Monoclinic NaAgCd2In2S6 from first principles

NaAgCd2In2S6 was derived from AgCdInS3 (Cm; itself a constructed crystal) by making a 2 + 2 superlattice of Ag and Na (010) planes (on the ordered crystal's own axes).

We optimised the atoms and lattice with plane-wave HSE06 in VASP, keeping the symmetry. For comparison we relaxed it with r2SCAN (VASP) and the machine-learned potential PET-OMat-S.

Computing times, on virtual CPUs of a shared Intel Xeon server
Method | k-points | One run
HSE06 (VASP) | 2×2×1 | 14 min on 16 CPUs
r2SCAN (VASP) | 4×3×2 | 4.4 min on 8 CPUs
LAK (VASP) | 4×3×2 | 8.6 min on 4 CPUs
PET-OMat-S | n/a | under 1 s on 1 CPU
One run is the wall time to compute the 24-atom cell from scratch, at fixed geometry with those k-points, plus any analysis of its bands, orbitals and charges, which differs between methods. Semilocal runs correct the energies, forces and stresses of HSE06 (VASP) for a coarse k-mesh, and a single run's time leaves them out.

The formation energy's elemental references include the S8 molecule. The HSE06 k-mesh is coarse, which can put its gap about 0.1 eV off.

data_NaAgCd2In2S6
_symmetry_space_group_name_H-M 'Pc'
_symmetry_Int_Tables_number 7
_cell_length_a 6.029
_cell_length_b 8.191
_cell_length_c 13.888
_cell_angle_alpha 90
_cell_angle_beta 115.73
_cell_angle_gamma 90
loop_
_atom_site_label
_atom_site_fract_x
_atom_site_fract_y
_atom_site_fract_z
S1 0.543 0.3747 0.3246
S2 0.5627 0.1244 0.8305
S3 0.2657 0.6311 0.4996
S4 0.2586 0.1207 0.4965
S5 0.9159 0.6263 0.1801
S6 0.9231 0.1232 0.1705
Na1 0.9884 0.6228 0.001
Ag1 0.9967 0.1255 0.9986
Cd1 0.6631 0.3712 0.1656
Cd2 0.6559 0.1218 0.6636
In1 0.3179 0.6281 0.3369
In2 0.3152 0.1221 0.3345

Property | HSE06 | r2SCAN | PET-OMat-S
Band gap (eV) | 1.79 | 1.09 | n/a
Formation energy (eV/atom) | −0.737 | −0.794 | −0.639
Volume per atom (Å³) | 25.75 | 25.59 | 26.32
Bulk modulus (GPa) | n/a | n/a | 44

In HSE06 the gap is direct in this ordered cell; the valence edge is mainly S p. PBEsol in the program VASP disagrees on the band gap, giving 0.62 eV.

At 0 K, PET-OMat-S finds no imaginary vibration in a supercell of 48 atoms.